NaLi3Sr2Se4 (Cm)

NaLi3Sr2Se4 was built from Li2SrSe2 (P-3m1; itself a constructed crystal) by replacing 25% of the Li by Na in an ordered pattern.

We optimised the atoms and lattice with plane-wave r2SCAN, keeping the symmetry. For comparison we relaxed it with the hybrid HSE06, PBEsol and the machine-learned potential PET-MAD-S 1.6.

Computing times, on virtual CPUs of a shared AMD EPYC server
Method | k-points | One run
r2SCAN | 6×6×6 | 3 min on 1 CPU
PBEsol | 6×6×6 | 2.2 min on 1 CPU
r2SCAN+rVV10 | 6×6×6 | 98 s on 1 CPU
RS-DDH | 3×3×3 | 98 s on 1 CPU
HSE06 | 4×4×4 | 2.4 min on 2 CPUs
PET-MAD-S 1.6 | n/a | under 1 s on 1 CPU
One run is the wall time to compute the 10-atom cell from scratch, at fixed geometry with those k-points, plus any analysis of its bands, orbitals and charges, which differs between methods. One run of RS-DDH leaves out the run for its permittivity. Semilocal runs correct the energies, forces and stresses of HSE06 for a coarse k-mesh, and a single run's time leaves them out.

The HSE06 k-mesh is coarse, which can put its gap about 0.05 eV off.

The crystal is monoclinic (Cm). Its primitive cell in POSCAR format:
NaLi3Sr2Se4
1.0
-4.4087 0 0
0 7.6515 -0.0028
2.2044 -3.8231 -7.2588
Na Li Se Sr
1 3 4 2
Direct
0.8105 0.1441 0.6209
0.3122 0.6477 0.6245
0.1876 0.8476 0.3753
0.6893 0.3638 0.3787
0.6221 0.952 0.2442
0.129 0.4635 0.258
0.3762 0.0308 0.7525
0.8721 0.5502 0.7441
0.0018 0.0006 0.0036
0.4991 0.4997 0.9982

Property | r2SCAN | HSE06 | PBEsol | PET-MAD-S 1.6
Band gap (eV) | 3.49 | 3.85 | 2.86 | n/a
Formation energy (eV/atom) | −1.754 | −1.675 | −1.525 | −1.766
Volume per atom (Å³) | 24.49 | 24.42 | 23.81 | 24.43
Mean static permittivity | 9.3 | n/a | 9.9 | n/a
Bulk modulus (GPa) | n/a | 37 | 37 | 37
Harmonic-mean electron mass (m_e) | n/a | 0.256 | 0.242 | n/a

In r2SCAN the gap is indirect; the valence edge is mainly Se p; the conduction edge is mainly Sr d and Li p.

At 0 K, r2SCAN finds no imaginary vibration at the zone centre. Its r2SCAN energy of mixing from Li2SrSe2 and Na2SrSe2 in the P-3m1 structure is +18 meV/atom.